Relaxed structures: amorphous Zr54La38Ba8 oxide

A learned potential made each cell by melting and quenching, and DFT then relaxed it at 0 K.

A cell of the glass, with its volume free (Ba3La14O64Zr20), relaxed in r2SCAN+rVV10:
101
Lattice="11.4311 0 0 0 11.4311 0 0 0 11.4311" pbc="T T T"
O 5.889 0.842 0.062
O 3.062 9.111 0.137
O 2.848 0.619 0.169
O 9.6 3.469 0.281
Zr 4.659 4.791 0.633
O 10.335 8.003 0.65
O 0.702 2.894 0.711
O 0.674 5.897 0.925
Zr 7.283 11.022 0.892
O 6.236 3.855 1.216
O 3.478 3.37 1.44
O 8.863 0.928 1.646
La 4.732 8.117 1.599
Zr 10.383 2.435 1.838
La 10.294 10.11 1.895
O 4.425 10.802 1.901
O 8.51 6.576 1.974
O 7.805 9.234 2
La 2.105 10.65 2.02
O 0.891 8.568 2.14
La 5.014 1.843 2.314
Zr 10.705 6.738 2.262
O 0.176 0.818 2.371
O 3.948 5.944 2.385
O 10.442 4.579 2.594
La 1.788 4.429 2.663
O 6.688 0.083 2.823
La 7.92 4.498 2.851
O 3.31 8.97 3.452
O 5.853 7.524 3.629
Zr 7.932 7.943 3.639
O 6.873 2.6 3.725
O 10.021 8.255 3.667
Zr 8.196 0.965 3.839
O 9.745 2.343 3.844
O 0.745 6.406 3.776
O 9.737 11.054 4.048
O 1.098 2.691 4.166
Zr 1.561 8.274 4.164
O 0.974 10.452 4.198
La 5.273 10.196 4.365
Zr 0.08 0.827 4.504
Zr 4.465 6.078 4.471
O 4.14 1.493 4.586
O 3.338 4.346 4.593
O 8.38 6.082 4.609
O 6.075 4.987 5.009
O 7.506 9.345 5.025
O 2.976 7.127 5.377
Ba 10.703 4.671 5.519
Zr 2.7 2.619 5.581
O 7.46 0.781 5.706
La 10.09 9.49 5.86
La 5.955 2.787 6.011
O 0.925 8.611 6.105
O 1.441 1.078 6.191
O 10.494 0.405 6.384
Zr 7.365 6.016 6.449
O 4.98 10.184 6.479
O 5.795 7.243 6.778
O 8.72 7.797 6.81
O 9.754 2.704 7.101
O 1.266 3.505 7.05
O 3.961 2.713 7.226
Zr 1.891 7.079 7.221
Zr 8.624 0.974 7.398
O 8.991 5.286 7.443
O 0.062 6.361 7.502
La 6.785 9.256 7.499
Ba 2.659 10.562 7.473
Zr 0.075 1.862 7.714
O 6.386 4.687 7.749
O 3.196 5.546 7.696
O 8.813 10.438 7.959
O 6.933 1.857 8.121
Zr 9.742 6.923 8.394
O 2.451 8.164 8.729
Zr 2.316 4.053 8.766
O 0.658 0.271 8.944
La 5.123 6.258 8.898
O 7.573 7.298 9.135
O 9.7 1.16 9.189
O 10.691 8.703 9.209
O 4.486 11.159 9.233
La 4.982 1.994 9.405
O 2.62 2.127 9.445
Ba 8.391 3.71 9.384
O 0.291 3.097 9.503
Zr 10.249 10.674 9.697
O 1.498 5.455 9.963
O 4.271 4.292 10.075
O 9.951 5.867 10.177
Zr 1.234 1.354 10.715
La 1.069 7.867 10.838
Zr 11.301 4.542 10.982
O 8.824 10.299 11.12
Zr 4.37 10.665 11.115
La 8.093 7.769 11.338
O 0.168 10.958 11.331
O 5.484 6.57 11.383
O 6.077 9.519 11.385

A cell of the glass, with its volume free (Ba3La14O64Zr20), relaxed in r2SCAN+rVV10:
101
Lattice="11.5357 0 0 0 11.5357 0 0 0 11.5357" pbc="T T T"
O 1.023 1.759 0.017
La 6.827 5.859 0.145
O 3.694 6.976 0.292
O 7.899 11.413 0.255
Zr 2.545 5.359 0.41
O 8.899 3.212 0.692
O 9.12 6.189 0.85
O 0.768 6.177 1.092
O 7.296 8.029 1.171
O 10.238 1.226 1.63
O 10.277 9.054 1.576
O 1.132 11.19 1.743
O 5.328 11.502 1.845
O 5.611 5.32 1.891
O 3.145 9.203 1.873
Zr 6.569 9.739 1.931
Zr 0.916 1.831 2.007
La 4.841 3.165 2.079
O 11.386 3.543 2.065
La 0.877 8.399 2.161
O 2.916 1.683 2.272
Zr 8.973 7.593 2.336
Zr 3.379 11.204 2.342
O 2.906 4.845 2.39
Zr 9.205 2.982 2.758
La 10.16 10.984 3.05
La 4.359 6.718 3.226
O 5.516 8.799 3.235
O 8.19 9.615 3.18
O 7.334 3.372 3.427
O 10.567 6.872 3.421
La 0.762 5.145 3.573
O 7.971 6.756 3.898
O 2.045 7.165 3.862
O 0.552 1.106 3.981
O 9.454 1.489 4.123
O 3.134 10.935 4.24
O 10.032 4.096 4.289
O 0.354 9.736 4.359
O 4.775 2.951 4.762
Zr 9.459 6.009 5.109
Zr 6.643 3.809 5.337
O 5.68 5.622 5.265
La 6.6 8.243 5.338
Zr 1.474 11.276 5.302
Zr 10.938 2.279 5.37
O 0.942 3.564 5.36
O 4.061 7.826 5.574
Zr 2.15 7.989 5.708
O 11.349 6.278 5.889
Ba 9.882 9.66 6.241
O 7.379 10.228 6.201
O 7.535 2.099 6.376
O 8.32 4.675 6.416
O 8.747 7.433 6.393
O 11.333 0.45 6.452
Zr 3.974 2.422 6.51
O 2.47 1.03 6.59
O 1.906 9.746 6.744
O 5.029 0.683 6.801
O 10.555 2.982 7.246
O 2.18 6.687 7.217
Zr 6.947 0.281 7.274
O 5.553 3.649 7.297
La 0.657 4.782 7.406
La 4.443 5.862 7.356
O 2.854 3.84 7.586
O 6.075 7.609 7.63
O 8.998 0.45 7.816
Zr 8.655 2.722 8.021
La 3.432 11.054 8.14
La 8.186 6.247 8.309
Zr 10.868 0.342 8.562
O 10.751 9.879 8.572
O 5.998 10.589 8.812
O 7.107 1.633 9.085
Ba 0.806 7.877 9.084
O 1.391 0.365 9.205
O 4.334 1.821 9.21
O 7.883 4.114 9.293
O 10.352 6.142 9.278
O 3.746 8.712 9.326
Zr 5.809 8.676 9.298
Zr 5.85 3.345 9.49
O 10.012 2.125 9.642
O 5.464 5.344 9.574
La 2.298 2.722 9.807
O 7.383 7.682 10.007
O 1.36 4.884 10.217
O 10.642 11.415 10.739
Ba 9.272 9.214 10.763
La 5.684 0.445 10.936
O 1.362 9.152 11.207
Zr 1.125 11.229 11.191
La 10.648 4.868 11.291
O 3.257 11.138 11.266
Zr 9.232 1.364 11.386
O 6.037 2.767 11.439
Zr 3.494 8.968 11.42
O 5.498 9.452 11.374
O 3.481 3.636 11.515

A cell of the glass, with its volume free (Ba3La14O64Zr20), relaxed in r2SCAN+rVV10:
101
Lattice="11.4984 0 0 0 11.4984 0 0 0 11.4984" pbc="T T T"
O 9.143 1.919 0.014
Zr 4.488 3.777 0.093
Zr 1.983 9.896 0.18
O 0.202 11.282 0.328
La 7.424 5.538 0.401
La 11.076 6.087 0.394
Zr 4.425 7.597 0.454
O 6.319 9.73 0.506
O 5.149 1.779 0.569
La 7.408 0.496 0.72
La 1.566 1.824 0.742
O 9.258 10.081 0.739
O 9.45 4.404 0.87
Zr 7.873 8.591 1.422
O 0.556 8.97 1.458
O 3.418 9.194 1.495
O 3.339 6.339 1.643
O 9.121 7.043 1.589
O 6.068 7.239 1.636
O 5.828 4.111 1.669
Zr 9.756 2.649 1.881
O 3.249 3.169 2.073
Zr 10.811 10.541 2.208
O 0.143 2.733 2.364
O 9.495 0.636 2.529
O 0.485 5.842 2.523
Zr 4.896 2.013 2.701
O 6.436 0.699 2.848
La 1.799 7.662 2.83
O 1.003 11.381 2.987
O 7.318 9.352 3.167
La 5.007 9.928 3.24
La 4.913 5.598 3.306
O 3.718 0.542 3.46
O 8.716 3.342 3.467
La 1.538 4.023 3.724
Ba 9.617 5.87 3.781
O 10.28 9.6 3.904
O 4.156 7.789 4.001
O 5.346 3.134 4.4
O 6.979 5.463 4.351
La 8.162 11.171 4.4
Zr 2.016 0.112 4.645
Zr 7.339 3.378 4.935
O 2.718 5.778 5.043
O 1.842 2.006 5.144
O 11.347 4.429 5.255
O 0.89 7.946 5.267
O 3.144 9.877 5.265
O 5.941 10.63 5.38
O 8.105 1.631 5.675
Zr 2.962 7.728 5.688
O 9.305 7.41 5.793
Zr 10.529 8.95 5.888
La 7.001 6.684 6.348
O 0.724 11.086 6.315
O 9.257 10.4 6.381
Ba 10.588 2.269 6.461
O 7.866 4.308 6.641
Ba 3.753 2.901 6.704
O 4.719 7.995 6.801
Zr 4.728 10.084 6.793
La 0.443 5.78 6.881
O 5.542 5.023 7.511
O 2.238 7.514 7.701
O 6.013 1.779 7.751
O 3.356 11.309 7.793
La 8.009 0.248 7.944
O 2.382 4.686 7.904
O 10.904 7.93 7.901
Zr 1.266 0.012 8.186
O 6.089 10.195 8.185
Zr 6.776 3.519 8.38
O 11.004 3.941 8.372
O 7.42 7.611 8.372
O 1.665 1.925 8.517
O 8.666 2.426 8.567
La 4.151 6.276 8.757
O 10.758 0.204 8.877
Zr 9.189 7.563 9.258
Zr 1.061 7.876 9.311
Zr 1.282 3.795 9.383
O 8.775 9.761 9.414
O 1.075 9.985 9.624
La 4.652 0.902 9.706
O 4.991 3.243 9.665
O 0.978 5.943 9.822
O 9.541 5.723 9.969
O 4.967 8.238 10.039
Zr 6.67 9.304 9.958
O 6.768 0.035 10.113
Zr 9.567 3.482 10.068
O 7.522 4.044 10.183
Zr 10.486 10.371 10.37
O 10.806 8.263 10.517
O 2.452 8.071 10.826
O 2.63 3.397 10.905
O 7.816 7.791 10.905
O 11.475 3.319 10.958
O 4.899 5.728 10.975
O 2.891 0.081 11.164

A cell of the glass, with its volume free (Ba3La14O64Zr20), relaxed in r2SCAN+rVV10:
101
Lattice="11.3842 0 0 0 11.3842 0 0 0 11.3842" pbc="T T T"
O 8.417 7.425 0.07
O 5.991 10.68 0.1
O 2.907 7.856 0.309
Zr 4.683 1.175 0.523
O 1.905 4.526 0.622
O 3.392 10.875 0.688
O 9.045 10.657 0.898
O 10.632 5.863 1.058
O 6.765 1.812 1.2
O 9.649 3.144 1.366
O 7.334 4.817 1.426
O 4.117 2.837 1.537
O 1.092 9.039 1.684
Zr 7.326 11.321 1.806
O 4.01 5.897 1.893
O 4.537 8.67 1.879
La 6.333 6.947 1.954
La 1.524 0.055 2.066
O 1.143 2.423 2.347
Zr 9.282 4.985 2.268
Zr 2.557 3.938 2.436
Zr 2.643 7.499 2.435
O 5.265 0.369 2.672
Ba 9.936 9.104 2.883
O 6.926 9.64 3.045
La 6.071 3.226 3.068
O 8.394 0.703 3.333
O 8.604 6.727 3.337
O 2.002 5.734 3.419
Zr 4.814 9.916 3.406
La 10.242 2.193 3.665
O 10.741 4.504 3.666
O 2.879 10.606 3.808
O 5.959 5.619 3.913
O 11.357 11.336 3.895
O 1.044 8.131 3.965
O 8.193 4.075 4.079
O 3.702 3.591 4.167
O 3.669 8.035 4.153
La 0.037 6.301 4.906
Zr 7.673 5.811 4.987
O 6.344 1.975 5.07
La 3.907 5.738 5.108
Zr 2.156 9.241 5.269
La 7.431 11.04 5.272
Ba 3.797 1.234 5.486
O 9.502 9.886 5.463
O 5.176 10.079 5.458
Zr 11.13 11.053 5.951
O 10.633 1.584 6.081
O 9.233 6.538 6.187
O 1.818 5.957 6.33
O 5.926 6.944 6.28
O 1.727 11.048 6.296
O 0.45 8.725 6.55
Zr 6.766 2.723 6.837
O 7.363 4.76 6.758
O 3.269 8.64 6.808
O 8.052 1.064 7.107
Ba 1.345 3.59 7.142
O 4.904 4.014 7.082
Zr 5.297 8.671 7.12
O 7.16 9.521 7.147
O 10.277 3.835 7.218
La 9.449 8.644 7.469
O 5.452 1.518 7.724
O 2.875 1.793 7.777
Zr 9.122 5.163 7.996
Zr 9.774 1.894 8.073
Zr 5.745 5.573 8.08
La 1.779 7.369 8.138
O 10.588 11.108 8.14
O 8.119 3.231 8.535
O 10.451 6.702 8.506
O 4.317 6.874 8.469
O 7.513 6.662 8.737
La 6.754 0.039 9.05
La 1.685 0.304 8.98
Zr 4.165 2.752 9.03
O 0.093 2.188 9.202
O 2.791 4.274 9.171
O 5.435 9.339 9.187
O 8.344 9.672 9.572
O 2.573 9.498 9.717
O 5.554 4.508 9.794
O 8.866 1.097 9.932
O 9.642 4.787 10.081
Zr 7.167 8.088 10.082
O 5.716 1.868 10.262
O 3.181 1.602 10.447
O 0.968 6.903 10.393
O 10.641 8.801 10.358
Zr 9.881 10.782 10.475
Zr 10.285 6.701 10.638
La 7.613 3.311 10.919
La 3.582 5.681 10.878
Zr 1.184 8.903 11.096
Zr 4.336 9.305 11.111
O 0.465 11.033 11.109
O 5.572 7.538 11.156
La 0.118 3.443 11.286

A cell of the glass, with its volume free (Ba3La14O64Zr20), relaxed in r2SCAN+rVV10:
101
Lattice="11.4677 0 0 0 11.4677 0 0 0 11.4677" pbc="T T T"
Zr 4.851 10.465 0.334
Zr 2.473 2.086 0.631
O 2.797 6.667 0.692
O 10.157 1.818 0.765
Zr 8.331 3.025 0.867
O 4.238 1.083 0.955
O 6.267 3.336 1.005
La 4.531 5.049 0.988
O 9.982 7.053 1.028
O 0.307 9.14 1.117
Ba 0.413 5.259 1.193
La 8.545 10.954 1.155
O 3.237 9.797 1.356
Zr 1.381 10.731 1.812
O 2.812 3.673 1.879
O 6.108 10.747 1.925
O 1.408 1.401 2.315
O 7.965 1.473 2.264
O 9.233 4.084 2.325
La 7.932 6.637 2.3
O 8.667 8.961 2.527
Zr 10.692 8.346 2.749
O 5.431 6.384 2.778
La 5.658 1.615 2.885
O 11.015 10.857 2.917
La 3.202 7.964 3.049
La 10.476 1.905 3.086
O 9.909 6.61 3.573
O 0.981 7.492 3.606
O 1.902 10.019 3.64
O 0.098 3.915 3.752
La 6.977 9.956 4.006
La 2.253 3.126 4.117
O 5.295 3.374 4.365
O 7.676 5.272 4.367
O 4.567 9.645 4.381
O 9.077 11.339 4.41
O 3.54 1.145 4.541
Zr 9.767 4.814 4.513
Zr 5.682 5.287 4.506
O 3.41 5.319 4.552
O 10.592 8.878 4.929
O 6.543 0.684 4.979
O 9.217 2.813 5.11
Zr 3.088 10.768 5.111
Zr 11.021 10.858 5.077
O 6.835 8.164 5.245
O 0.513 1.286 5.376
Zr 8.338 1.191 5.748
O 2.935 7.931 5.659
Zr 0.85 8.031 5.756
O 1.235 10.091 6.196
O 10.149 5.433 6.316
O 5.358 5.938 6.374
O 1.188 6.035 6.405
Zr 3.145 5.972 6.432
Ba 4.955 1.932 6.724
O 9.976 0.181 6.785
La 5.226 8.64 6.791
Ba 8.725 7.581 6.859
O 4.02 10.771 6.93
Zr 0.207 1.555 7.454
O 7.529 1.502 7.588
O 3.627 4.271 7.639
O 11.319 7.86 7.603
O 2.235 1.784 7.965
O 0.349 3.655 7.985
Zr 11.404 5.854 8.136
O 3.867 7.084 8.151
O 6.897 9.613 8.2
Zr 5.368 5.481 8.483
O 6.697 6.948 8.549
La 8.616 3.523 8.744
O 6.266 3.711 8.748
O 9.398 5.702 8.696
O 0.435 0.026 8.846
La 2.688 10.908 8.823
O 10.178 1.844 8.965
La 8.358 11.249 8.972
Zr 2.185 3.628 9.059
O 1.856 5.612 9.261
O 8.93 8.41 9.733
O 2.067 8.848 9.72
O 4.55 0.059 10.047
Zr 6.784 8.438 10.012
La 11.283 9.006 10.12
O 11.223 6.662 10.178
Zr 3.123 7.231 10.199
O 4.68 5.792 10.323
La 5.608 2.08 10.431
Zr 11.175 1.161 10.602
O 7.878 1.775 10.605
O 3.554 3.204 10.61
Zr 9.205 6.496 10.616
O 4.781 8.639 10.651
O 0.998 2.863 10.77
O 9.976 10.954 10.766
O 6.979 10.298 10.929
O 8.843 4.481 10.971
O 1.486 0.269 11.376
O 7.334 7.036 11.449

A cell of the glass, with its volume free (Ba3La14O64Zr20), relaxed in r2SCAN+rVV10:
101
Lattice="11.5269 0 0 0 11.5269 0 0 0 11.5269" pbc="T T T"
O 1.714 2.97 0.173
O 2.907 5.086 0.216
O 0.79 9.04 0.156
O 3.669 9.577 0.325
La 2.54 7.434 0.351
O 0.274 0.08 0.464
Zr 8.658 7.431 0.465
Zr 5.573 8.701 0.509
La 7.375 2.573 0.559
O 8.264 5.372 0.556
O 8.485 0.307 0.893
La 4.017 2.087 1.017
O 9.53 3.103 1.134
O 11.273 5.219 1.056
O 4.89 6.962 1.196
Zr 2.099 10.568 1.218
O 7.478 8.809 1.506
Zr 1.418 4.329 1.754
O 5.84 3.787 1.972
O 5.995 1.112 2.074
Zr 7.003 10.881 2.096
La 10.299 1.031 2.206
O 9.31 7.169 2.411
O 2.182 9.003 2.442
O 2.776 0.386 2.561
O 5.501 9.642 2.636
O 2.04 6.032 2.721
O 3.005 3.348 2.763
O 0.173 3.192 2.914
La 9.636 4.705 2.91
La 4.5 5.422 2.864
La 0.079 8.076 3.048
O 11.132 10.441 3.236
O 8.351 10.591 3.578
O 8.551 2.444 3.817
La 6.224 2.378 4.047
La 7.403 8.264 4.034
La 1.753 1.823 4.139
O 11.023 6.084 4.309
O 5.456 6.907 4.422
Ba 3.744 9.863 4.468
O 10.906 1.135 4.868
Zr 10.054 10.506 4.94
O 5.059 4.152 5.005
O 1.511 8.148 5.03
O 5.836 0.488 5.21
La 1.659 5.652 5.165
O 9.777 8.451 5.218
O 9.508 4.324 5.577
Zr 9.407 2.266 5.766
O 1.854 3.468 5.829
O 7.689 6.542 5.834
O 2.774 0.864 6.044
Zr 9.744 6.313 5.972
O 8.785 0.132 6.057
Zr 5.666 5.777 6.136
O 6.787 9.461 6.172
O 0.083 10.37 6.354
O 3.596 6.021 6.497
Zr 0.943 8.652 6.846
Zr 6.884 11.401 6.754
O 0.256 6.634 6.94
La 3.679 3.061 7.102
La 0.873 0.871 7.238
O 7.965 2.053 7.367
O 10.605 2.29 7.452
O 5.886 4.106 7.603
O 2.779 8.738 7.636
O 5.607 6.89 7.918
O 5.388 1.123 7.967
O 9.399 6.677 7.953
La 7.501 8.113 8.087
Zr 3.545 6.959 8.412
O 7.123 10.353 8.707
Zr 6.467 2.582 8.77
O 11.446 8.677 8.789
O 3.577 4.848 8.906
O 2 2.508 8.992
Zr 11.17 6.631 9.014
Zr 9.469 1.93 9.086
O 1.125 11.247 9.299
Ba 4.045 10.653 9.402
O 9.879 11.484 9.522
O 11.498 4.7 9.591
O 1.751 6.578 9.575
O 8.448 3.643 9.841
O 7.654 1.252 9.975
Zr 2.001 4.417 10.006
O 4.265 7.777 10.116
Zr 11.219 9.996 10.309
O 10.823 2.407 10.477
Zr 8.016 10.831 10.487
Zr 1.118 1.37 10.588
O 5.487 2.839 10.574
Ba 5.748 5.486 10.609
O 10.047 6.628 10.663
O 7.012 7.781 10.702
O 9.381 9.303 10.95
Zr 9.971 4.461 11.095
O 2.881 0.529 11.28
O 6.24 10.646 11.488
